Relaxed structures from a DFT study of Ruddlesden-Popper Sr2TiO4; (001) film clamped to the lattice of LaNiO3

They can include metastable forms, forms that only their symmetry keeps from distorting, and reference structures, such as a clean host or a free molecule. Many lattices were held, and may come from another functional. Learned potentials proposed many of the starting structures, and made any amorphous part.

A crystal, started in the Ruddlesden–Popper n = 1 structure (Sr2TiO4), relaxed in PBEsol while clamped as a (001) film:
{"group": "I4/mmm", "cell": {"a": 3.796, "c": 12.668}, "sites": [["O", "4c", 0, 0.5, 0], ["O", "4e", 0, 0, 0.1584], ["Sr", "4e", 0, 0, 0.3535], ["Ti", "2a", 0, 0, 0]]}

A crystal, started in the Ruddlesden–Popper n = 1 structure (Sr2TiO4), relaxed in r2SCAN+rVV10 while clamped as a (001) film:
{"group": "I4/mmm", "cell": {"a": 3.806, "c": 12.71}, "sites": [["O", "4c", 0, 0.5, 0], ["O", "4e", 0, 0, 0.1581], ["Sr", "4e", 0, 0, 0.3534], ["Ti", "2a", 0, 0, 0]]}

A crystal, started in the Ruddlesden–Popper n = 1 structure (Sr2TiO4), relaxed in LDA while clamped as a (001) film:
{"group": "I4/mmm", "cell": {"a": 3.759, "c": 12.542}, "sites": [["O", "4c", 0, 0.5, 0], ["O", "4e", 0, 0, 0.1587], ["Sr", "4e", 0, 0, 0.3535], ["Ti", "2a", 0, 0, 0]]}
